Relaxed crystal structures

CsTiCl3 (P63/mmc), relaxed in r2SCAN+rVV10:
{"group": "P6_3/mmc", "cell": {"a": 7.245, "c": 5.953}, "sites": [["Cs", "2c", "1/3", "2/3", 0.25], ["Ti", "2a", 0, 0, 0], ["Cl", "6h", 0.8379, 0.6758, 0.25]]}

CsVCl3 (P63/mmc), relaxed in r2SCAN+rVV10:
{"group": "P6_3/mmc", "cell": {"a": 7.178, "c": 5.93}, "sites": [["Cs", "2c", "1/3", "2/3", 0.25], ["V", "2a", 0, 0, 0], ["Cl", "6h", 0.8408, 0.6816, 0.25]]}

RbTiCl3 (P63/mmc), relaxed in r2SCAN+rVV10:
{"group": "P6_3/mmc", "cell": {"a": 7.065, "c": 5.885}, "sites": [["Rb", "2c", "1/3", "2/3", 0.25], ["Ti", "2a", 0, 0, 0], ["Cl", "6h", 0.8336, 0.6672, 0.25]]}

CsTcCl3 (P63/mmc), relaxed in r2SCAN+rVV10:
{"group": "P6_3/mmc", "cell": {"a": 7.217, "c": 5.598}, "sites": [["Cs", "2c", "1/3", "2/3", 0.25], ["Tc", "2a", 0, 0, 0], ["Cl", "6h", 0.8393, 0.6786, 0.25]]}
